Relaxed structures from a DFT study of these cases:
- a 2-atom In cluster on bare TiN(100)
- a single In adatom on bare TiN(100)
- a 3-atom In cluster on bare TiN(100)
- a 4-atom In cluster on bare TiN(100)
- a 5-atom In cluster on bare TiN(100)
- a 6-atom In cluster on bare TiN(100)

They can include metastable forms and reference structures, such as a clean host or a free molecule. Learned potentials proposed many of the starting structures, and made any amorphous part.

A slab (InN52Ti52), relaxed in r2SCAN+rVV10 with the first 52 atoms held:
105
Lattice="10.77 0 0 0 10.77 0 0 0 24.9" pbc="T T F"
N 0 0 2
Ti 2.071 0.414 2
N 4.142 0.828 2
Ti 6.214 1.243 2
N 8.285 1.657 2
Ti 10.356 2.071 2
N 1.657 2.485 2
Ti 3.728 2.9 2
N 5.799 3.314 2
Ti 7.87 3.728 2
N 9.942 4.142 2
Ti 1.243 4.556 2
N 3.314 4.971 2
Ti 5.385 5.385 2
N 7.456 5.799 2
Ti 9.527 6.214 2
N 0.828 6.628 2
Ti 2.9 7.042 2
N 4.971 7.456 2
Ti 7.042 7.87 2
N 9.113 8.285 2
Ti 0.414 8.699 2
N 2.485 9.113 2
Ti 4.556 9.527 2
N 6.628 9.942 2
Ti 8.699 10.356 2
Ti 0 0 4.112
N 2.071 0.414 4.112
Ti 4.142 0.828 4.112
N 6.214 1.243 4.112
Ti 8.285 1.657 4.112
N 10.356 2.071 4.112
Ti 1.657 2.485 4.112
N 3.728 2.9 4.112
Ti 5.799 3.314 4.112
N 7.87 3.728 4.112
Ti 9.942 4.142 4.112
N 1.243 4.556 4.112
Ti 3.314 4.971 4.112
N 5.385 5.385 4.112
Ti 7.456 5.799 4.112
N 9.527 6.214 4.112
Ti 0.828 6.628 4.112
N 2.9 7.042 4.112
Ti 4.971 7.456 4.112
N 7.042 7.87 4.112
Ti 9.113 8.285 4.112
N 0.414 8.699 4.112
Ti 2.485 9.113 4.112
N 4.556 9.527 4.112
Ti 6.628 9.942 4.112
N 8.699 10.356 4.112
N 0 0 6.24
Ti 2.072 0.413 6.226
N 4.142 0.828 6.24
Ti 6.215 1.247 6.225
Ti 10.352 2.073 6.225
N 1.657 2.484 6.239
Ti 3.729 2.899 6.22
Ti 1.242 4.557 6.22
N 3.314 4.972 6.239
Ti 5.389 5.383 6.225
Ti 9.525 6.21 6.225
N 0.829 6.628 6.24
Ti 2.899 7.044 6.226
N 4.97 7.456 6.24
Ti 7.042 7.87 6.22
N 9.114 8.285 6.239
Ti 0.416 8.699 6.226
N 2.485 9.113 6.239
Ti 4.555 9.527 6.226
N 6.627 9.941 6.239
Ti 8.699 10.357 6.22
N 8.284 1.657 6.263
N 5.8 3.314 6.263
Ti 7.87 3.728 6.283
N 9.941 4.142 6.263
N 7.456 5.799 6.263
Ti 0.005 0 8.237
Ti 4.142 0.824 8.237
Ti 1.659 2.48 8.236
Ti 3.312 4.976 8.236
Ti 0.829 6.633 8.237
Ti 4.966 7.456 8.237
Ti 9.118 8.287 8.236
Ti 2.485 9.113 8.236
Ti 6.623 9.939 8.236
Ti 8.29 1.618 8.286
Ti 5.76 3.309 8.286
N 7.87 3.728 8.332
Ti 9.98 4.147 8.286
Ti 7.451 5.838 8.286
N 2.07 0.412 8.389
N 6.202 1.223 8.365
N 10.375 2.059 8.365
N 3.728 2.899 8.394
N 1.243 4.558 8.394
N 5.365 5.397 8.365
N 9.539 6.233 8.365
N 2.9 7.044 8.388
N 7.041 7.87 8.394
N 0.416 8.698 8.389
N 4.554 9.528 8.388
N 8.7 10.356 8.394
In 7.87 3.728 10.617

A slab (InN52Ti52), relaxed in RPBE with the first 52 atoms held:
105
Lattice="10.77 0 0 0 10.77 0 0 0 24.9" pbc="T T F"
N 0 0 2
Ti 2.071 0.414 2
N 4.142 0.828 2
Ti 6.214 1.243 2
N 8.285 1.657 2
Ti 10.356 2.071 2
N 1.657 2.485 2
Ti 3.728 2.9 2
N 5.799 3.314 2
Ti 7.87 3.728 2
N 9.942 4.142 2
Ti 1.243 4.556 2
N 3.314 4.971 2
Ti 5.385 5.385 2
N 7.456 5.799 2
Ti 9.527 6.214 2
N 0.828 6.628 2
Ti 2.9 7.042 2
N 4.971 7.456 2
Ti 7.042 7.87 2
N 9.113 8.285 2
Ti 0.414 8.699 2
N 2.485 9.113 2
Ti 4.556 9.527 2
N 6.628 9.942 2
Ti 8.699 10.356 2
Ti 0 0 4.112
N 2.071 0.414 4.112
Ti 4.142 0.828 4.112
N 6.214 1.243 4.112
Ti 8.285 1.657 4.112
N 10.356 2.071 4.112
Ti 1.657 2.485 4.112
N 3.728 2.9 4.112
Ti 5.799 3.314 4.112
N 7.87 3.728 4.112
Ti 9.942 4.142 4.112
N 1.243 4.556 4.112
Ti 3.314 4.971 4.112
N 5.385 5.385 4.112
Ti 7.456 5.799 4.112
N 9.527 6.214 4.112
Ti 0.828 6.628 4.112
N 2.9 7.042 4.112
Ti 4.971 7.456 4.112
N 7.042 7.87 4.112
Ti 9.113 8.285 4.112
N 0.414 8.699 4.112
Ti 2.485 9.113 4.112
N 4.556 9.527 4.112
Ti 6.628 9.942 4.112
N 8.699 10.356 4.112
N 0.001 -0.001 6.278
Ti 2.072 0.412 6.272
N 4.142 0.828 6.278
Ti 6.214 1.244 6.272
N 8.284 1.657 6.303
Ti 10.354 2.071 6.272
N 1.657 2.484 6.276
Ti 3.728 2.899 6.266
N 5.8 3.314 6.303
Ti 7.87 3.728 6.331
N 9.941 4.142 6.303
Ti 1.243 4.557 6.266
N 3.314 4.972 6.276
Ti 5.386 5.385 6.272
N 7.456 5.799 6.303
Ti 9.527 6.212 6.272
N 0.829 6.629 6.278
Ti 2.899 7.044 6.272
N 4.97 7.457 6.278
Ti 7.041 7.87 6.266
N 9.114 8.285 6.276
Ti 0.416 8.7 6.272
N 2.485 9.113 6.278
Ti 4.555 9.527 6.272
N 6.627 9.941 6.276
Ti 8.7 10.356 6.266
Ti 4.141 0.824 8.305
Ti 8.29 1.618 8.345
Ti 1.66 2.481 8.303
Ti 5.76 3.309 8.345
Ti 9.981 4.147 8.345
Ti 3.311 4.976 8.303
Ti 7.451 5.838 8.345
Ti 0.83 6.633 8.305
Ti 4.966 7.457 8.305
Ti 9.118 8.287 8.303
Ti 2.485 9.113 8.305
Ti 6.623 9.939 8.303
Ti 0.005 10.769 8.305
N 7.87 3.728 8.448
N 2.071 0.412 8.479
N 6.203 1.226 8.463
N 10.372 2.061 8.463
N 3.727 2.899 8.484
N 1.244 4.557 8.485
N 5.369 5.395 8.463
N 9.537 6.23 8.462
N 2.9 7.044 8.479
N 7.041 7.871 8.485
N 0.416 8.698 8.48
N 4.555 9.528 8.479
N 8.7 10.355 8.484
In 7.87 3.728 10.828

A slab (InN52Ti52), relaxed in PBEsol with the first 52 atoms held:
105
Lattice="10.77 0 0 0 10.77 0 0 0 24.9" pbc="T T F"
N 0 0 2
Ti 2.071 0.414 2
N 4.142 0.828 2
Ti 6.214 1.243 2
N 8.285 1.657 2
Ti 10.356 2.071 2
N 1.657 2.485 2
Ti 3.728 2.9 2
N 5.799 3.314 2
Ti 7.87 3.728 2
N 9.942 4.142 2
Ti 1.243 4.556 2
N 3.314 4.971 2
Ti 5.385 5.385 2
N 7.456 5.799 2
Ti 9.527 6.214 2
N 0.828 6.628 2
Ti 2.9 7.042 2
N 4.971 7.456 2
Ti 7.042 7.87 2
N 9.113 8.285 2
Ti 0.414 8.699 2
N 2.485 9.113 2
Ti 4.556 9.527 2
N 6.628 9.942 2
Ti 8.699 10.356 2
Ti 0 0 4.112
N 2.071 0.414 4.112
Ti 4.142 0.828 4.112
N 6.214 1.243 4.112
Ti 8.285 1.657 4.112
N 10.356 2.071 4.112
Ti 1.657 2.485 4.112
N 3.728 2.9 4.112
Ti 5.799 3.314 4.112
N 7.87 3.728 4.112
Ti 9.942 4.142 4.112
N 1.243 4.556 4.112
Ti 3.314 4.971 4.112
N 5.385 5.385 4.112
Ti 7.456 5.799 4.112
N 9.527 6.214 4.112
Ti 0.828 6.628 4.112
N 2.9 7.042 4.112
Ti 4.971 7.456 4.112
N 7.042 7.87 4.112
Ti 9.113 8.285 4.112
N 0.414 8.699 4.112
Ti 2.485 9.113 4.112
N 4.556 9.527 4.112
Ti 6.628 9.942 4.112
N 8.699 10.356 4.112
N 0 -0.001 6.22
Ti 2.071 0.412 6.205
N 4.142 0.828 6.22
Ti 6.215 1.246 6.206
N 8.284 1.656 6.24
Ti 10.352 2.072 6.206
N 1.657 2.484 6.218
Ti 3.729 2.899 6.2
N 5.798 3.314 6.24
N 9.943 4.142 6.24
Ti 1.242 4.557 6.2
N 3.314 4.972 6.218
Ti 5.389 5.384 6.206
N 7.456 5.8 6.24
Ti 9.526 6.21 6.206
N 0.829 6.628 6.22
Ti 2.899 7.044 6.205
N 4.97 7.457 6.22
Ti 7.042 7.87 6.2
N 9.114 8.284 6.219
Ti 0.416 8.699 6.205
N 2.485 9.113 6.219
Ti 4.555 9.527 6.205
N 6.626 9.942 6.218
Ti 8.699 10.356 6.2
Ti 7.87 3.728 6.257
Ti 0.005 0 8.2
Ti 4.142 0.824 8.2
Ti 8.29 1.617 8.238
Ti 1.659 2.48 8.199
Ti 5.759 3.308 8.237
Ti 9.982 4.148 8.237
Ti 3.312 4.976 8.199
Ti 7.451 5.839 8.238
Ti 0.829 6.632 8.2
Ti 4.966 7.456 8.2
Ti 9.118 8.287 8.199
Ti 2.485 9.113 8.199
Ti 6.623 9.94 8.199
N 6.203 1.225 8.344
N 10.374 2.06 8.344
N 7.87 3.728 8.311
N 5.367 5.396 8.344
N 9.538 6.231 8.343
N 2.071 0.412 8.357
N 3.728 2.899 8.361
N 1.243 4.558 8.361
N 2.9 7.044 8.357
N 7.041 7.871 8.361
N 0.416 8.698 8.357
N 4.554 9.528 8.357
N 8.7 10.355 8.361
In 7.871 3.728 10.592

A slab (In2N52Ti52), relaxed in r2SCAN+rVV10 with the first 52 atoms held:
106
Lattice="10.77 0 0 0 10.77 0 0 0 24.9" pbc="T T F"
N 0 0 2
Ti 2.071 0.414 2
N 4.142 0.828 2
Ti 6.214 1.243 2
N 8.285 1.657 2
Ti 10.356 2.071 2
N 1.657 2.485 2
Ti 3.728 2.9 2
N 5.799 3.314 2
Ti 7.87 3.728 2
N 9.942 4.142 2
Ti 1.243 4.556 2
N 3.314 4.971 2
Ti 5.385 5.385 2
N 7.456 5.799 2
Ti 9.527 6.214 2
N 0.828 6.628 2
Ti 2.9 7.042 2
N 4.971 7.456 2
Ti 7.042 7.87 2
N 9.113 8.285 2
Ti 0.414 8.699 2
N 2.485 9.113 2
Ti 4.556 9.527 2
N 6.628 9.942 2
Ti 8.699 10.356 2
Ti 0 0 4.112
N 2.071 0.414 4.112
Ti 4.142 0.828 4.112
N 6.214 1.243 4.112
Ti 8.285 1.657 4.112
N 10.356 2.071 4.112
Ti 1.657 2.485 4.112
N 3.728 2.9 4.112
Ti 5.799 3.314 4.112
N 7.87 3.728 4.112
Ti 9.942 4.142 4.112
N 1.243 4.556 4.112
Ti 3.314 4.971 4.112
N 5.385 5.385 4.112
Ti 7.456 5.799 4.112
N 9.527 6.214 4.112
Ti 0.828 6.628 4.112
N 2.9 7.042 4.112
Ti 4.971 7.456 4.112
N 7.042 7.87 4.112
Ti 9.113 8.285 4.112
N 0.414 8.699 4.112
Ti 2.485 9.113 4.112
N 4.556 9.527 4.112
Ti 6.628 9.942 4.112
N 8.699 10.356 4.112
N -0.001 0.002 6.24
Ti 2.068 0.413 6.221
N 4.14 0.826 6.236
Ti 6.216 1.249 6.224
Ti 10.347 2.078 6.227
N 1.656 2.486 6.24
Ti 3.732 2.905 6.225
Ti 1.243 4.557 6.218
Ti 9.524 6.208 6.225
N 0.829 6.628 6.24
Ti 2.908 7.035 6.227
Ti 7.04 7.864 6.224
N 9.115 8.287 6.237
Ti 0.417 8.7 6.221
N 2.486 9.111 6.239
Ti 4.556 9.521 6.218
N 6.628 9.942 6.24
Ti 8.7 10.362 6.219
N 8.282 1.66 6.264
N 5.799 3.315 6.258
Ti 7.864 3.733 6.263
N 9.939 4.143 6.262
N 3.316 4.97 6.263
Ti 5.392 5.381 6.263
N 7.457 5.799 6.258
N 4.973 7.454 6.263
Ti 0.004 0.004 8.237
Ti 4.135 0.813 8.234
Ti 1.66 2.479 8.238
Ti 0.825 6.634 8.238
Ti 9.12 8.3 8.234
Ti 2.482 9.109 8.237
Ti 6.628 9.941 8.237
Ti 8.29 1.629 8.291
Ti 5.761 3.262 8.298
N 7.864 3.733 8.321
Ti 9.975 4.145 8.288
Ti 3.28 4.968 8.289
N 5.392 5.38 8.321
Ti 7.494 5.851 8.298
Ti 4.965 7.485 8.289
N 2.067 0.411 8.385
N 6.199 1.224 8.37
N 10.367 2.063 8.362
N 3.716 2.876 8.37
N 1.243 4.557 8.403
N 9.539 6.237 8.37
N 2.889 7.05 8.362
N 7.056 7.889 8.371
N 0.419 8.703 8.385
N 4.553 9.524 8.393
N 8.702 10.36 8.393
In 7.882 3.719 10.657
In 5.371 5.39 10.658

A slab (In2N52Ti52), relaxed in RPBE with the first 52 atoms held:
106
Lattice="10.77 0 0 0 10.77 0 0 0 24.9" pbc="T T F"
N 0 0 2
Ti 2.071 0.414 2
N 4.142 0.828 2
Ti 6.214 1.243 2
N 8.285 1.657 2
Ti 10.356 2.071 2
N 1.657 2.485 2
Ti 3.728 2.9 2
N 5.799 3.314 2
Ti 7.87 3.728 2
N 9.942 4.142 2
Ti 1.243 4.556 2
N 3.314 4.971 2
Ti 5.385 5.385 2
N 7.456 5.799 2
Ti 9.527 6.214 2
N 0.828 6.628 2
Ti 2.9 7.042 2
N 4.971 7.456 2
Ti 7.042 7.87 2
N 9.113 8.285 2
Ti 0.414 8.699 2
N 2.485 9.113 2
Ti 4.556 9.527 2
N 6.628 9.942 2
Ti 8.699 10.356 2
Ti 0 0 4.112
N 2.071 0.414 4.112
Ti 4.142 0.828 4.112
N 6.214 1.243 4.112
Ti 8.285 1.657 4.112
N 10.356 2.071 4.112
Ti 1.657 2.485 4.112
N 3.728 2.9 4.112
Ti 5.799 3.314 4.112
N 7.87 3.728 4.112
Ti 9.942 4.142 4.112
N 1.243 4.556 4.112
Ti 3.314 4.971 4.112
N 5.385 5.385 4.112
Ti 7.456 5.799 4.112
N 9.527 6.214 4.112
Ti 0.828 6.628 4.112
N 2.9 7.042 4.112
Ti 4.971 7.456 4.112
N 7.042 7.87 4.112
Ti 9.113 8.285 4.112
N 0.414 8.699 4.112
Ti 2.485 9.113 4.112
N 4.556 9.527 4.112
Ti 6.628 9.942 4.112
N 8.699 10.356 4.112
N 0 0.002 6.277
Ti 2.069 0.413 6.267
N 4.14 0.826 6.273
Ti 6.215 1.247 6.271
N 8.283 1.659 6.303
Ti 10.35 2.075 6.273
N 1.657 2.485 6.277
Ti 3.731 2.903 6.272
N 5.799 3.315 6.304
Ti 7.865 3.731 6.314
N 9.939 4.142 6.301
Ti 1.243 4.557 6.261
N 3.316 4.971 6.301
Ti 5.391 5.382 6.314
N 7.456 5.798 6.304
Ti 9.525 6.21 6.272
N 0.829 6.628 6.276
Ti 2.906 7.038 6.273
N 4.973 7.454 6.303
Ti 7.041 7.866 6.271
N 9.115 8.287 6.274
Ti 0.416 8.7 6.267
N 2.485 9.111 6.277
Ti 4.555 9.523 6.263
N 6.628 9.941 6.276
Ti 8.7 10.361 6.263
Ti 0.004 0.003 8.303
Ti 4.135 0.814 8.3
Ti 1.661 2.479 8.303
Ti 9.976 4.144 8.349
Ti 3.279 4.969 8.349
Ti 0.825 6.634 8.303
Ti 9.12 8.299 8.3
Ti 2.481 9.11 8.303
Ti 6.628 9.942 8.303
Ti 8.291 1.627 8.352
Ti 5.764 3.265 8.365
N 7.867 3.731 8.426
N 5.389 5.382 8.426
Ti 7.492 5.848 8.365
Ti 4.965 7.486 8.352
N 2.067 0.411 8.474
N 6.201 1.226 8.465
N 10.366 2.063 8.453
N 3.717 2.879 8.463
N 1.243 4.556 8.492
N 9.538 6.234 8.463
N 2.889 7.05 8.453
N 7.054 7.887 8.464
N 0.418 8.702 8.474
N 4.553 9.525 8.482
N 8.703 10.358 8.482
In 7.92 3.694 10.86
In 5.334 5.42 10.859

A slab (In2N52Ti52), relaxed in PBEsol with the first 52 atoms held:
106
Lattice="10.77 0 0 0 10.77 0 0 0 24.9" pbc="T T F"
N 0 0 2
Ti 2.071 0.414 2
N 4.142 0.828 2
Ti 6.214 1.243 2
N 8.285 1.657 2
Ti 10.356 2.071 2
N 1.657 2.485 2
Ti 3.728 2.9 2
N 5.799 3.314 2
Ti 7.87 3.728 2
N 9.942 4.142 2
Ti 1.243 4.556 2
N 3.314 4.971 2
Ti 5.385 5.385 2
N 7.456 5.799 2
Ti 9.527 6.214 2
N 0.828 6.628 2
Ti 2.9 7.042 2
N 4.971 7.456 2
Ti 7.042 7.87 2
N 9.113 8.285 2
Ti 0.414 8.699 2
N 2.485 9.113 2
Ti 4.556 9.527 2
N 6.628 9.942 2
Ti 8.699 10.356 2
Ti 0 0 4.112
N 2.071 0.414 4.112
Ti 4.142 0.828 4.112
N 6.214 1.243 4.112
Ti 8.285 1.657 4.112
N 10.356 2.071 4.112
Ti 1.657 2.485 4.112
N 3.728 2.9 4.112
Ti 5.799 3.314 4.112
N 7.87 3.728 4.112
Ti 9.942 4.142 4.112
N 1.243 4.556 4.112
Ti 3.314 4.971 4.112
N 5.385 5.385 4.112
Ti 7.456 5.799 4.112
N 9.527 6.214 4.112
Ti 0.828 6.628 4.112
N 2.9 7.042 4.112
Ti 4.971 7.456 4.112
N 7.042 7.87 4.112
Ti 9.113 8.285 4.112
N 0.414 8.699 4.112
Ti 2.485 9.113 4.112
N 4.556 9.527 4.112
Ti 6.628 9.942 4.112
N 8.699 10.356 4.112
N 0 0.002 6.219
Ti 2.069 0.413 6.201
N 4.14 0.827 6.216
Ti 6.216 1.248 6.204
N 8.283 1.659 6.24
Ti 10.347 2.077 6.207
N 1.655 2.485 6.22
Ti 3.73 2.906 6.205
N 5.798 3.314 6.235
Ti 7.863 3.732 6.243
N 9.94 4.142 6.239
Ti 1.243 4.556 6.197
N 3.315 4.971 6.239
Ti 5.392 5.381 6.244
N 7.457 5.799 6.235
Ti 9.525 6.208 6.205
N 0.83 6.628 6.22
Ti 2.908 7.036 6.207
N 4.973 7.454 6.24
Ti 7.04 7.865 6.204
N 9.115 8.286 6.216
Ti 0.417 8.7 6.201
N 2.486 9.111 6.219
Ti 4.556 9.522 6.198
N 6.628 9.942 6.219
Ti 8.7 10.362 6.198
Ti 0.004 0.004 8.199
Ti 4.135 0.814 8.196
Ti 8.29 1.627 8.242
Ti 1.66 2.478 8.201
Ti 5.76 3.26 8.245
Ti 9.977 4.145 8.241
Ti 3.279 4.968 8.241
Ti 7.495 5.853 8.245
Ti 0.825 6.635 8.201
Ti 4.965 7.486 8.243
Ti 9.121 8.299 8.196
Ti 2.481 9.109 8.199
Ti 6.628 9.942 8.2
N 6.2 1.224 8.346
N 10.366 2.063 8.338
N 3.716 2.877 8.345
N 7.862 3.734 8.299
N 5.393 5.379 8.299
N 9.539 6.236 8.345
N 2.889 7.05 8.338
N 7.055 7.889 8.346
N 2.067 0.41 8.353
N 1.243 4.556 8.369
N 0.419 8.703 8.353
N 4.553 9.524 8.36
N 8.703 10.359 8.36
In 7.886 3.717 10.62
In 5.369 5.397 10.62

A slab (In3N52Ti52), relaxed in r2SCAN+rVV10 with the first 52 atoms held:
107
Lattice="10.77 0 0 0 10.77 0 0 0 24.9" pbc="T T F"
N 0 0 2
Ti 2.071 0.414 2
N 4.142 0.828 2
Ti 6.214 1.243 2
N 8.285 1.657 2
Ti 10.356 2.071 2
N 1.657 2.485 2
Ti 3.728 2.9 2
N 5.799 3.314 2
Ti 7.87 3.728 2
N 9.942 4.142 2
Ti 1.243 4.556 2
N 3.314 4.971 2
Ti 5.385 5.385 2
N 7.456 5.799 2
Ti 9.527 6.214 2
N 0.828 6.628 2
Ti 2.9 7.042 2
N 4.971 7.456 2
Ti 7.042 7.87 2
N 9.113 8.285 2
Ti 0.414 8.699 2
N 2.485 9.113 2
Ti 4.556 9.527 2
N 6.628 9.942 2
Ti 8.699 10.356 2
Ti 0 0 4.112
N 2.071 0.414 4.112
Ti 4.142 0.828 4.112
N 6.214 1.243 4.112
Ti 8.285 1.657 4.112
N 10.356 2.071 4.112
Ti 1.657 2.485 4.112
N 3.728 2.9 4.112
Ti 5.799 3.314 4.112
N 7.87 3.728 4.112
Ti 9.942 4.142 4.112
N 1.243 4.556 4.112
Ti 3.314 4.971 4.112
N 5.385 5.385 4.112
Ti 7.456 5.799 4.112
N 9.527 6.214 4.112
Ti 0.828 6.628 4.112
N 2.9 7.042 4.112
Ti 4.971 7.456 4.112
N 7.042 7.87 4.112
Ti 9.113 8.285 4.112
N 0.414 8.699 4.112
Ti 2.485 9.113 4.112
N 4.556 9.527 4.112
Ti 6.628 9.942 4.112
N 8.699 10.356 4.112
Ti 6.216 1.242 6.218
N 1.657 2.485 6.248
Ti 3.725 2.897 6.225
N 5.8 3.314 6.239
Ti 7.878 3.724 6.225
Ti 5.38 5.385 6.215
N 7.455 5.799 6.236
Ti 9.534 6.207 6.224
Ti 2.894 7.042 6.221
N 4.969 7.457 6.237
Ti 7.04 7.871 6.217
N 9.113 8.283 6.238
Ti 0.416 8.701 6.225
Ti 4.551 9.53 6.22
N 6.629 9.942 6.238
Ti 8.704 10.363 6.225
N 0.002 0.002 6.259
Ti 2.065 0.42 6.269
N 4.143 0.828 6.256
N 8.287 1.658 6.26
Ti 10.36 2.073 6.251
N 9.945 4.142 6.26
Ti 1.242 4.548 6.267
N 3.313 4.97 6.257
N 0.828 6.625 6.259
N 2.483 9.116 6.259
Ti 5.801 3.319 8.237
Ti 7.444 5.803 8.232
Ti 4.971 7.462 8.234
Ti 9.105 8.271 8.236
Ti 6.634 9.933 8.236
Ti 4.187 0.831 8.275
Ti 8.249 1.652 8.282
N 10.365 2.072 8.316
Ti 1.705 2.493 8.286
Ti 9.893 4.17 8.296
N 1.242 4.553 8.35
Ti 3.35 4.985 8.276
Ti 0.824 6.657 8.282
Ti 2.495 9.09 8.28
Ti 10.732 10.723 8.296
N 2.071 0.418 8.351
N 6.217 1.24 8.401
N 3.758 2.908 8.358
N 7.856 3.738 8.369
N 5.387 5.39 8.389
N 9.504 6.219 8.375
N 2.91 7.055 8.37
N 7.037 7.871 8.382
N 0.4 8.685 8.386
N 4.57 9.517 8.36
N 8.687 10.34 8.368
In 2.141 0.4 10.71
In 10.35 2.071 10.668
In 1.306 4.596 10.71

A slab (In3N52Ti52), relaxed in r2SCAN+rVV10 with the first 52 atoms held:
107
Lattice="10.77 0 0 0 10.77 0 0 0 24.9" pbc="T T F"
N 0 0 2
Ti 2.071 0.414 2
N 4.142 0.828 2
Ti 6.214 1.243 2
N 8.285 1.657 2
Ti 10.356 2.071 2
N 1.657 2.485 2
Ti 3.728 2.9 2
N 5.799 3.314 2
Ti 7.87 3.728 2
N 9.942 4.142 2
Ti 1.243 4.556 2
N 3.314 4.971 2
Ti 5.385 5.385 2
N 7.456 5.799 2
Ti 9.527 6.214 2
N 0.828 6.628 2
Ti 2.9 7.042 2
N 4.971 7.456 2
Ti 7.042 7.87 2
N 9.113 8.285 2
Ti 0.414 8.699 2
N 2.485 9.113 2
Ti 4.556 9.527 2
N 6.628 9.942 2
Ti 8.699 10.356 2
Ti 0 0 4.112
N 2.071 0.414 4.112
Ti 4.142 0.828 4.112
N 6.214 1.243 4.112
Ti 8.285 1.657 4.112
N 10.356 2.071 4.112
Ti 1.657 2.485 4.112
N 3.728 2.9 4.112
Ti 5.799 3.314 4.112
N 7.87 3.728 4.112
Ti 9.942 4.142 4.112
N 1.243 4.556 4.112
Ti 3.314 4.971 4.112
N 5.385 5.385 4.112
Ti 7.456 5.799 4.112
N 9.527 6.214 4.112
Ti 0.828 6.628 4.112
N 2.9 7.042 4.112
Ti 4.971 7.456 4.112
N 7.042 7.87 4.112
Ti 9.113 8.285 4.112
N 0.414 8.699 4.112
Ti 2.485 9.113 4.112
N 4.556 9.527 4.112
Ti 6.628 9.942 4.112
N 8.699 10.356 4.112
Ti 2.07 0.419 6.225
Ti 10.357 2.066 6.225
Ti 7.869 3.725 6.221
N 9.945 4.145 6.236
Ti 1.253 4.55 6.223
Ti 5.382 5.376 6.223
N 7.458 5.802 6.236
Ti 9.53 6.223 6.215
N 0.828 6.628 6.239
Ti 2.897 7.033 6.215
N 4.969 7.454 6.236
Ti 7.045 7.879 6.223
Ti 0.404 8.705 6.223
N 2.482 9.111 6.236
Ti 4.558 9.531 6.22
N 10.767 0.001 6.259
N 4.141 0.83 6.256
Ti 6.213 1.243 6.252
N 8.286 1.656 6.256
N 1.66 2.484 6.259
Ti 3.736 2.895 6.266
N 5.8 3.313 6.257
N 3.317 4.967 6.259
N 9.11 8.289 6.259
N 6.627 9.943 6.257
Ti 8.691 10.361 6.266
Ti 9.945 4.16 8.234
Ti 7.459 5.811 8.233
Ti 0.828 6.628 8.237
Ti 4.968 7.445 8.233
Ti 2.481 9.096 8.234
Ti 0.033 0 8.282
Ti 4.102 0.777 8.288
N 6.213 1.243 8.316
Ti 8.325 1.708 8.288
Ti 1.624 2.485 8.282
N 3.744 2.89 8.344
Ti 5.839 3.362 8.289
Ti 3.311 4.997 8.282
Ti 9.116 8.259 8.282
Ti 6.588 9.893 8.29
N 8.683 10.365 8.344
N 2.062 0.391 8.386
N 10.365 2.094 8.386
N 7.886 3.753 8.371
N 1.239 4.565 8.363
N 5.398 5.399 8.375
N 9.534 6.221 8.39
N 2.893 7.035 8.39
N 7.029 7.857 8.375
N 0.417 8.69 8.363
N 4.541 9.502 8.371
In 6.212 1.241 10.637
In 3.69 2.93 10.711
In 8.738 10.328 10.711

A slab (In3N52Ti52), relaxed in r2SCAN+rVV10 with the first 52 atoms held:
107
Lattice="10.77 0 0 0 10.77 0 0 0 24.9" pbc="T T F"
N 0 0 2
Ti 2.071 0.414 2
N 4.142 0.828 2
Ti 6.214 1.243 2
N 8.285 1.657 2
Ti 10.356 2.071 2
N 1.657 2.485 2
Ti 3.728 2.9 2
N 5.799 3.314 2
Ti 7.87 3.728 2
N 9.942 4.142 2
Ti 1.243 4.556 2
N 3.314 4.971 2
Ti 5.385 5.385 2
N 7.456 5.799 2
Ti 9.527 6.214 2
N 0.828 6.628 2
Ti 2.9 7.042 2
N 4.971 7.456 2
Ti 7.042 7.87 2
N 9.113 8.285 2
Ti 0.414 8.699 2
N 2.485 9.113 2
Ti 4.556 9.527 2
N 6.628 9.942 2
Ti 8.699 10.356 2
Ti 0 0 4.112
N 2.071 0.414 4.112
Ti 4.142 0.828 4.112
N 6.214 1.243 4.112
Ti 8.285 1.657 4.112
N 10.356 2.071 4.112
Ti 1.657 2.485 4.112
N 3.728 2.9 4.112
Ti 5.799 3.314 4.112
N 7.87 3.728 4.112
Ti 9.942 4.142 4.112
N 1.243 4.556 4.112
Ti 3.314 4.971 4.112
N 5.385 5.385 4.112
Ti 7.456 5.799 4.112
N 9.527 6.214 4.112
Ti 0.828 6.628 4.112
N 2.9 7.042 4.112
Ti 4.971 7.456 4.112
N 7.042 7.87 4.112
Ti 9.113 8.285 4.112
N 0.414 8.699 4.112
Ti 2.485 9.113 4.112
N 4.556 9.527 4.112
Ti 6.628 9.942 4.112
N 8.699 10.356 4.112
Ti 2.071 0.414 6.22
Ti 10.35 2.065 6.223
N 1.657 2.485 6.238
Ti 3.737 2.896 6.224
Ti 7.867 3.72 6.224
N 9.943 4.143 6.235
Ti 1.246 4.557 6.217
N 3.314 4.969 6.236
Ti 5.384 5.379 6.218
N 7.456 5.799 6.239
Ti 9.529 6.22 6.218
N 0.828 6.629 6.236
Ti 2.896 7.041 6.217
N 4.97 7.455 6.236
Ti 7.045 7.879 6.224
Ti 0.405 8.703 6.224
N 2.485 9.113 6.238
Ti 4.562 9.533 6.223
N 10.768 0 6.257
N 4.144 0.829 6.256
Ti 6.217 1.241 6.258
N 8.284 1.655 6.255
N 5.801 3.312 6.258
N 9.111 8.287 6.258
N 6.628 9.944 6.255
Ti 8.695 10.357 6.259
Ti 1.649 2.495 8.235
Ti 9.947 4.159 8.231
Ti 3.307 4.967 8.233
Ti 7.456 5.799 8.236
Ti 0.835 6.631 8.233
Ti 4.965 7.439 8.231
Ti 2.493 9.104 8.235
Ti 0.051 0 8.278
Ti 4.092 0.828 8.278
N 6.228 1.232 8.334
Ti 8.325 1.711 8.292
Ti 5.787 3.356 8.281
Ti 9.125 8.243 8.281
Ti 6.587 9.888 8.292
N 8.685 10.366 8.334
N 2.071 0.414 8.406
N 10.368 2.092 8.372
N 3.715 2.91 8.359
N 7.882 3.747 8.373
N 1.246 4.561 8.383
N 5.38 5.383 8.393
N 9.533 6.215 8.393
N 2.896 7.038 8.383
N 7.03 7.851 8.373
N 0.428 8.688 8.359
N 4.544 9.506 8.372
In 6.127 1.309 10.617
In 8.786 10.29 10.618
In 7.447 0.401 13.022
